Relaxed point defects in UZrC2 (R-3m)

Each is one defect in a periodic cell, named by the atoms that it adds and removes. Nearby atoms may have rearranged, and its site needn't be the most stable one. Unless it was free, the lattice is the bulk crystal's, which may come from another functional.

One interstitial S atom (C32SU16Zr16, net moment 0.7 μB), relaxed in r2SCAN with the lattice free:
65
Lattice="6.8867 3.978 5.6763 0 -11.927 -0.0049 13.7734 23.854 0.0099" pbc="T T T"
U 1.739 -2.965 0.042
U 1.733 2.942 0.038
U 3.477 5.965 0.042
U 10.297 5.965 0.042
U 12.034 8.962 0.047
U 13.774 11.92 0.05
U 12.041 14.869 0.042
U 5.171 -2.981 0.051
U 6.887 -0.069 0.113
U 3.447 -0.015 0.053
U 5.133 2.989 0.095
U 8.641 2.989 0.095
U 6.887 5.968 0.056
U 8.603 8.946 0.056
U 10.327 11.912 0.058
U 13.774 17.882 0.142
C 13.774 15.631 1.348
C 1.955 -4.845 1.354
C 11.819 7.082 1.359
C 5.196 -4.956 1.491
C 3.469 -1.972 1.497
C 6.887 -1.999 1.524
C 5.175 0.97 1.504
C 8.599 0.97 1.504
C 3.493 3.941 1.485
C 10.281 3.941 1.485
C 6.887 3.968 1.497
C 8.577 6.971 1.496
C 10.305 9.955 1.502
C 13.774 10.001 1.478
C 12.039 12.893 1.496
C 15.509 12.893 1.496
C 13.774 17.889 2.345
Zr 11.879 4.858 2.812
Zr 13.774 8.147 2.816
Zr 15.668 16.785 2.817
Zr 6.887 -3.971 2.908
Zr 5.174 -1.007 2.921
Zr 8.6 -1.007 2.921
Zr 10.308 1.946 2.891
Zr 6.887 1.968 2.896
Zr 5.208 4.966 2.89
Zr 8.566 4.966 2.89
Zr 10.293 7.966 2.881
Zr 12.032 10.961 2.891
Zr 15.515 10.961 2.891
Zr 13.774 13.882 2.878
Zr 17.254 19.893 2.886
Zr 17.239 25.8 2.901
S 13.774 17.87 4.127
C 6.887 -5.979 4.282
C 8.593 -2.98 4.33
C 6.887 -0.017 4.332
C 10.333 -0.003 4.291
C 12.023 2.945 4.273
C 8.603 2.972 4.284
C 10.3 5.948 4.271
C 12.04 8.973 4.273
C 15.507 8.973 4.274
C 13.774 11.924 4.295
C 17.214 11.924 4.295
C 15.525 14.872 4.278
C 18.944 14.899 4.289
C 17.247 17.875 4.275
C 18.955 20.874 4.34
